Relaxed structures from a DFT study of the etch step *TiF3 + *F → TiF4(g) (the Ti is an adatom, and takes F from the terrace) on Ti(0001) with 3.4 F per nm² on its terrace

They can include metastable forms and reference structures, such as a clean host or a free molecule. Learned potentials proposed many of the starting structures, and made any amorphous part.

A slab (F7Ti65, net moment 10.8 μB), relaxed in r2SCAN+rVV10 with the first 32 atoms held:
72
Lattice="11.7103 0 0 -5.8552 10.1414 0 0 0 22.5" pbc="T T F"
Ti 0 1.69 6
Ti 2.928 1.69 6
Ti 5.855 1.69 6
Ti 8.783 1.69 6
Ti -1.464 4.226 6
Ti 1.464 4.226 6
Ti 4.391 4.226 6
Ti 7.319 4.226 6
Ti -2.928 6.761 6
Ti 0 6.761 6
Ti 2.928 6.761 6
Ti 5.855 6.761 6
Ti -4.391 9.296 6
Ti -1.464 9.296 6
Ti 1.464 9.296 6
Ti 4.391 9.296 6
Ti 1.464 0.845 8.313
Ti 4.391 0.845 8.313
Ti 7.319 0.845 8.313
Ti 10.246 0.845 8.313
Ti 0 3.381 8.313
Ti 2.928 3.381 8.313
Ti 5.855 3.381 8.313
Ti 8.783 3.381 8.313
Ti -1.464 5.916 8.313
Ti 1.464 5.916 8.313
Ti 4.391 5.916 8.313
Ti 7.319 5.916 8.313
Ti -2.928 8.451 8.313
Ti 0 8.451 8.313
Ti 2.928 8.451 8.313
Ti 5.855 8.451 8.313
Ti -0.177 6.872 10.544
Ti 1.465 4.002 10.61
Ti 3.094 6.904 10.569
Ti 5.856 1.66 10.707
Ti 7.367 4.265 10.745
Ti -0.081 1.709 10.775
Ti 8.777 1.687 10.774
Ti 3.037 1.756 10.826
Ti -1.331 4.257 10.766
Ti 4.255 4.317 10.774
Ti -2.986 6.707 10.777
Ti 5.892 6.673 10.758
Ti 1.458 9.19 10.842
Ti -4.382 9.296 10.774
Ti 4.324 9.349 10.811
Ti -1.433 9.355 10.773
Ti 1.438 5.964 12.248
Ti 5.839 3.357 12.8
Ti 1.478 0.886 12.881
Ti 7.31 0.86 12.933
Ti 8.848 3.439 12.918
Ti -1.384 5.922 12.939
Ti -2.888 8.443 12.93
Ti 5.816 8.381 12.913
Ti 4.437 0.829 12.988
Ti 10.236 0.865 13.015
Ti 7.29 5.896 13.023
Ti 4.238 5.981 13.031
Ti 0.136 3.458 13.114
Ti 0.043 8.292 13.071
Ti 2.872 3.539 13.2
Ti 2.866 8.385 13.171
F 2.86 0.004 14.134
F 8.739 0.053 14.211
F -2.867 5.113 14.17
F -4.375 7.677 14.153
Ti 1.677 5.991 14.55
F 1.353 3.84 14.737
F 3.52 4.949 14.687
F 1.367 7.983 14.75

A slab (F7Ti65, net moment 10.6 μB), relaxed in r2SCAN+rVV10 with the first 32 atoms held:
72
Lattice="11.7103 0 0 -5.8552 10.1414 0 0 0 22.5" pbc="T T F"
Ti 0 1.69 6
Ti 2.928 1.69 6
Ti 5.855 1.69 6
Ti 8.783 1.69 6
Ti -1.464 4.226 6
Ti 1.464 4.226 6
Ti 4.391 4.226 6
Ti 7.319 4.226 6
Ti -2.928 6.761 6
Ti 0 6.761 6
Ti 2.928 6.761 6
Ti 5.855 6.761 6
Ti -4.391 9.296 6
Ti -1.464 9.296 6
Ti 1.464 9.296 6
Ti 4.391 9.296 6
Ti 1.464 0.845 8.313
Ti 4.391 0.845 8.313
Ti 7.319 0.845 8.313
Ti 10.246 0.845 8.313
Ti 0 3.381 8.313
Ti 2.928 3.381 8.313
Ti 5.855 3.381 8.313
Ti 8.783 3.381 8.313
Ti -1.464 5.916 8.313
Ti 1.464 5.916 8.313
Ti 4.391 5.916 8.313
Ti 7.319 5.916 8.313
Ti -2.928 8.451 8.313
Ti 0 8.451 8.313
Ti 2.928 8.451 8.313
Ti 5.855 8.451 8.313
Ti 1.474 4.009 10.594
Ti -0.188 6.863 10.556
Ti 3.108 6.892 10.571
Ti 5.855 1.659 10.713
Ti 5.879 6.674 10.744
Ti -0.069 1.691 10.804
Ti 3.016 1.734 10.833
Ti 8.78 1.693 10.765
Ti -1.35 4.266 10.755
Ti 4.265 4.306 10.781
Ti 7.355 4.262 10.754
Ti -2.975 6.696 10.764
Ti 1.451 9.166 10.83
Ti -4.387 9.319 10.774
Ti -1.411 9.351 10.782
Ti 4.304 9.368 10.82
Ti 1.442 5.957 12.248
Ti 5.838 3.342 12.815
Ti 7.325 0.835 12.929
Ti 8.845 3.424 12.916
Ti -2.877 8.44 12.891
Ti 5.793 8.404 12.893
Ti 4.418 0.839 12.992
Ti 1.449 0.852 12.959
Ti 10.231 0.892 13.034
Ti -1.416 5.912 12.976
Ti 7.286 5.918 13.004
Ti 0.109 3.509 13.059
Ti 4.277 5.959 13.055
Ti 0.055 8.27 13.097
Ti 2.873 3.518 13.164
Ti 2.837 8.346 13.169
F -2.924 5.074 14.166
F 5.875 10.025 14.161
F -2.969 10.062 14.151
F 2.917 10.133 14.22
Ti 1.673 5.948 14.552
F 1.352 3.757 14.688
F 3.504 4.91 14.684
F 1.358 7.933 14.787

A slab (F7Ti65, net moment 12.6 μB), relaxed in r2SCAN+rVV10 with the first 32 atoms held:
72
Lattice="11.7103 0 0 -5.8552 10.1414 0 0 0 22.5" pbc="T T F"
Ti 0 1.69 6
Ti 2.928 1.69 6
Ti 5.855 1.69 6
Ti 8.783 1.69 6
Ti -1.464 4.226 6
Ti 1.464 4.226 6
Ti 4.391 4.226 6
Ti 7.319 4.226 6
Ti -2.928 6.761 6
Ti 0 6.761 6
Ti 2.928 6.761 6
Ti 5.855 6.761 6
Ti -4.391 9.296 6
Ti -1.464 9.296 6
Ti 1.464 9.296 6
Ti 4.391 9.296 6
Ti 1.464 0.845 8.313
Ti 4.391 0.845 8.313
Ti 7.319 0.845 8.313
Ti 10.246 0.845 8.313
Ti 0 3.381 8.313
Ti 2.928 3.381 8.313
Ti 5.855 3.381 8.313
Ti 8.783 3.381 8.313
Ti -1.464 5.916 8.313
Ti 1.464 5.916 8.313
Ti 4.391 5.916 8.313
Ti 7.319 5.916 8.313
Ti -2.928 8.451 8.313
Ti 0 8.451 8.313
Ti 2.928 8.451 8.313
Ti 5.855 8.451 8.313
Ti 1.483 4.035 10.551
Ti -0.177 6.841 10.646
Ti 3.073 6.894 10.582
Ti -0.068 1.598 10.728
Ti 5.857 1.695 10.716
Ti -1.415 4.326 10.747
Ti 5.921 6.7 10.731
Ti 8.823 1.711 10.765
Ti 2.962 1.76 10.847
Ti 4.25 4.267 10.774
Ti 7.294 4.25 10.786
Ti -2.908 6.69 10.814
Ti 1.457 9.191 10.814
Ti -4.355 9.319 10.794
Ti 4.287 9.327 10.826
Ti -1.418 9.381 10.755
Ti 1.481 5.841 12.344
Ti 0.052 3.412 12.771
Ti 7.314 0.873 12.911
Ti 5.737 3.379 12.874
Ti 8.821 3.445 12.921
Ti 4.317 6.017 12.89
Ti -2.815 8.447 12.917
Ti 5.818 8.415 12.887
Ti 10.231 0.85 13.02
Ti 1.438 0.915 12.981
Ti 4.387 0.884 12.971
Ti 7.351 5.942 13.014
Ti 0.005 8.355 13.047
Ti 2.79 8.338 13.169
Ti 2.776 3.591 13.356
Ti -1.29 5.905 13.369
F -2.976 10.087 14.148
F 8.741 0.018 14.201
F 8.732 5.027 14.247
F 5.876 10.037 14.155
Ti 1.474 5.973 14.69
F 1.267 8.075 14.685
F 2.416 4.323 15.191
F -0.484 6.142 15.165

A slab (F3Ti64, net moment 4.9 μB), relaxed in r2SCAN+rVV10 with the first 32 atoms held:
67
Lattice="11.7103 0 0 -5.8552 10.1414 0 0 0 22.5" pbc="T T F"
Ti 0 1.69 6
Ti 2.928 1.69 6
Ti 5.855 1.69 6
Ti 8.783 1.69 6
Ti -1.464 4.226 6
Ti 1.464 4.226 6
Ti 4.391 4.226 6
Ti 7.319 4.226 6
Ti -2.928 6.761 6
Ti 0 6.761 6
Ti 2.928 6.761 6
Ti 5.855 6.761 6
Ti -4.391 9.296 6
Ti -1.464 9.296 6
Ti 1.464 9.296 6
Ti 4.391 9.296 6
Ti 1.464 0.845 8.313
Ti 4.391 0.845 8.313
Ti 7.319 0.845 8.313
Ti 10.246 0.845 8.313
Ti 0 3.381 8.313
Ti 2.928 3.381 8.313
Ti 5.855 3.381 8.313
Ti 8.783 3.381 8.313
Ti -1.464 5.916 8.313
Ti 1.464 5.916 8.313
Ti 4.391 5.916 8.313
Ti 7.319 5.916 8.313
Ti -2.928 8.451 8.313
Ti 0 8.451 8.313
Ti 2.928 8.451 8.313
Ti 5.855 8.451 8.313
Ti 1.486 4.245 10.698
Ti 4.4 4.243 10.727
Ti 1.476 9.28 10.725
Ti 0.011 1.645 10.752
Ti 2.924 1.669 10.782
Ti 5.821 1.666 10.757
Ti 8.807 1.707 10.782
Ti -1.52 4.246 10.775
Ti 7.329 4.202 10.805
Ti -2.909 6.748 10.766
Ti -0.032 6.714 10.756
Ti 2.925 6.759 10.766
Ti 5.863 6.758 10.753
Ti -4.403 9.31 10.792
Ti -1.464 9.334 10.756
Ti 4.375 9.311 10.784
Ti 0.036 3.399 12.837
Ti 7.317 0.839 12.923
Ti 5.802 3.344 12.926
Ti 2.922 3.421 12.893
Ti 1.449 5.907 12.947
Ti 4.404 5.91 12.947
Ti 0.018 8.424 12.889
Ti 2.895 8.437 12.94
Ti -2.897 8.459 12.928
Ti 4.375 0.843 13.017
Ti 1.461 0.867 13.008
Ti 10.267 0.863 13.005
Ti 8.787 3.363 13.026
Ti -1.469 5.912 13.014
Ti 7.322 5.927 12.97
Ti 5.828 8.432 12.962
F 8.77 5.073 14.21
F -2.959 10.083 14.2
F 5.881 10.089 14.201

A slab (F7Ti65, net moment 9.1 μB), relaxed in r2SCAN+rVV10 with the first 32 atoms held:
72
Lattice="11.7103 0 0 -5.8552 10.1414 0 0 0 22.5" pbc="T T F"
Ti 0 1.69 6
Ti 2.928 1.69 6
Ti 5.855 1.69 6
Ti 8.783 1.69 6
Ti -1.464 4.226 6
Ti 1.464 4.226 6
Ti 4.391 4.226 6
Ti 7.319 4.226 6
Ti -2.928 6.761 6
Ti 0 6.761 6
Ti 2.928 6.761 6
Ti 5.855 6.761 6
Ti -4.391 9.296 6
Ti -1.464 9.296 6
Ti 1.464 9.296 6
Ti 4.391 9.296 6
Ti 1.464 0.845 8.313
Ti 4.391 0.845 8.313
Ti 7.319 0.845 8.313
Ti 10.246 0.845 8.313
Ti 0 3.381 8.313
Ti 2.928 3.381 8.313
Ti 5.855 3.381 8.313
Ti 8.783 3.381 8.313
Ti -1.464 5.916 8.313
Ti 1.464 5.916 8.313
Ti 4.391 5.916 8.313
Ti 7.319 5.916 8.313
Ti -2.928 8.451 8.313
Ti 0 8.451 8.313
Ti 2.928 8.451 8.313
Ti 5.855 8.451 8.313
Ti 5.862 1.469 10.551
Ti 7.486 4.324 10.601
Ti 4.23 4.357 10.616
Ti 1.518 9.214 10.698
Ti -4.397 9.315 10.743
Ti 0.033 1.693 10.762
Ti 3.071 1.764 10.774
Ti 8.719 1.781 10.764
Ti -1.496 4.164 10.838
Ti 1.441 4.156 10.767
Ti 5.842 6.649 10.804
Ti -0.07 6.75 10.784
Ti -2.975 6.83 10.764
Ti 3.039 6.788 10.776
Ti -1.528 9.381 10.831
Ti 4.348 9.354 10.776
Ti 5.894 3.276 12.299
Ti 7.288 0.81 12.822
Ti 1.552 0.878 12.931
Ti 1.48 5.92 12.858
Ti 2.915 8.405 12.949
Ti -0.016 8.52 12.905
Ti 5.843 8.497 12.893
Ti 10.251 0.943 12.95
Ti -0.023 3.427 12.976
Ti 3.054 3.444 13.018
Ti 7.263 5.819 13.013
Ti -1.571 5.886 12.985
Ti -2.917 8.454 12.965
Ti 4.444 5.836 13.201
Ti 4.508 1.065 13.314
Ti 8.549 3.329 13.314
F 0.025 0.04 14.095
F 0.039 5.18 14.138
F -1.384 7.622 14.154
Ti 5.789 3.481 14.665
F 3.892 4.314 14.718
F 6.066 5.544 14.694
F 4.919 1.767 15.146
F 7.71 3.374 15.131

A slab (F7Ti65, net moment 8.6 μB), relaxed in r2SCAN+rVV10 with the first 32 atoms held:
72
Lattice="11.7103 0 0 -5.8552 10.1414 0 0 0 22.5" pbc="T T F"
Ti 0 1.69 6
Ti 2.928 1.69 6
Ti 5.855 1.69 6
Ti 8.783 1.69 6
Ti -1.464 4.226 6
Ti 1.464 4.226 6
Ti 4.391 4.226 6
Ti 7.319 4.226 6
Ti -2.928 6.761 6
Ti 0 6.761 6
Ti 2.928 6.761 6
Ti 5.855 6.761 6
Ti -4.391 9.296 6
Ti -1.464 9.296 6
Ti 1.464 9.296 6
Ti 4.391 9.296 6
Ti 1.464 0.845 8.313
Ti 4.391 0.845 8.313
Ti 7.319 0.845 8.313
Ti 10.246 0.845 8.313
Ti 0 3.381 8.313
Ti 2.928 3.381 8.313
Ti 5.855 3.381 8.313
Ti 8.783 3.381 8.313
Ti -1.464 5.916 8.313
Ti 1.464 5.916 8.313
Ti 4.391 5.916 8.313
Ti 7.319 5.916 8.313
Ti -2.928 8.451 8.313
Ti 0 8.451 8.313
Ti 2.928 8.451 8.313
Ti 5.855 8.451 8.313
Ti 5.876 1.456 10.57
Ti 7.478 4.326 10.57
Ti 4.22 4.367 10.572
Ti 0.001 1.701 10.744
Ti 3.065 1.779 10.743
Ti 2.982 6.821 10.748
Ti 4.412 9.312 10.739
Ti 8.667 1.747 10.826
Ti 1.486 4.132 10.807
Ti -1.45 4.171 10.779
Ti -0.007 6.726 10.789
Ti 5.848 6.659 10.812
Ti -2.979 6.796 10.803
Ti -4.364 9.315 10.76
Ti -1.547 9.311 10.769
Ti 1.546 9.356 10.772
Ti 5.784 3.361 12.221
Ti 1.521 0.919 12.908
Ti 10.254 0.856 12.911
Ti 1.538 5.878 12.908
Ti 0.001 8.499 12.866
Ti 2.917 8.462 12.922
Ti 5.875 8.486 12.91
Ti 4.481 0.942 13.024
Ti -0.02 3.409 12.964
Ti -1.516 5.886 12.971
Ti -2.916 8.427 12.987
Ti 8.618 3.415 13.054
Ti 7.218 5.791 13.077
Ti 4.412 5.858 13.071
Ti 7.231 0.963 13.212
Ti 3.122 3.375 13.231
F 0.034 0.039 14.094
F 0.054 5.148 14.148
F -1.356 7.614 14.143
Ti 5.885 3.355 14.524
F 5.617 1.266 14.715
F 7.781 2.48 14.709
F 5.788 5.457 14.661
F 3.926 3.523 15.022

A slab (F7Ti65, net moment 10.3 μB), relaxed in r2SCAN+rVV10 with the first 32 atoms held:
72
Lattice="11.7103 0 0 -5.8552 10.1414 0 0 0 22.5" pbc="T T F"
Ti 0 1.69 6
Ti 2.928 1.69 6
Ti 5.855 1.69 6
Ti 8.783 1.69 6
Ti -1.464 4.226 6
Ti 1.464 4.226 6
Ti 4.391 4.226 6
Ti 7.319 4.226 6
Ti -2.928 6.761 6
Ti 0 6.761 6
Ti 2.928 6.761 6
Ti 5.855 6.761 6
Ti -4.391 9.296 6
Ti -1.464 9.296 6
Ti 1.464 9.296 6
Ti 4.391 9.296 6
Ti 1.464 0.845 8.313
Ti 4.391 0.845 8.313
Ti 7.319 0.845 8.313
Ti 10.246 0.845 8.313
Ti 0 3.381 8.313
Ti 2.928 3.381 8.313
Ti 5.855 3.381 8.313
Ti 8.783 3.381 8.313
Ti -1.464 5.916 8.313
Ti 1.464 5.916 8.313
Ti 4.391 5.916 8.313
Ti 7.319 5.916 8.313
Ti -2.928 8.451 8.313
Ti 0 8.451 8.313
Ti 2.928 8.451 8.313
Ti 5.855 8.451 8.313
Ti 5.839 1.467 10.632
Ti 4.217 4.349 10.601
Ti 7.494 4.338 10.551
Ti -0.01 1.682 10.703
Ti 0.03 6.661 10.739
Ti -2.86 6.874 10.734
Ti 1.587 9.314 10.728
Ti 3.054 1.755 10.814
Ti 8.624 1.787 10.792
Ti 1.412 4.134 10.753
Ti 5.793 6.676 10.761
Ti 2.968 6.775 10.843
Ti -4.382 9.242 10.781
Ti 4.384 9.29 10.761
Ti -1.566 9.386 10.786
Ti -1.523 4.134 10.854
Ti 5.863 3.473 12.299
Ti 0.026 8.447 12.727
Ti 10.172 0.925 12.848
Ti 7.352 5.907 12.794
Ti 1.441 0.857 12.893
Ti -1.488 5.905 12.941
Ti 5.819 8.395 12.932
Ti -0.026 3.334 12.963
Ti 3.05 3.429 13.002
Ti 1.505 5.812 12.958
Ti 2.95 8.431 13.019
Ti -2.913 8.488 13.024
Ti 7.161 0.814 13.07
Ti 4.413 0.954 13.233
Ti 8.478 3.381 13.288
Ti 4.538 5.768 13.376
F -0.021 5.067 14.148
F 2.823 0.017 14.229
F 4.418 7.674 14.26
F 3.815 2.548 14.709
Ti 5.757 3.289 14.674
F 5.965 1.24 14.755
F 7.68 3.358 15.13
F 4.978 5.019 15.19
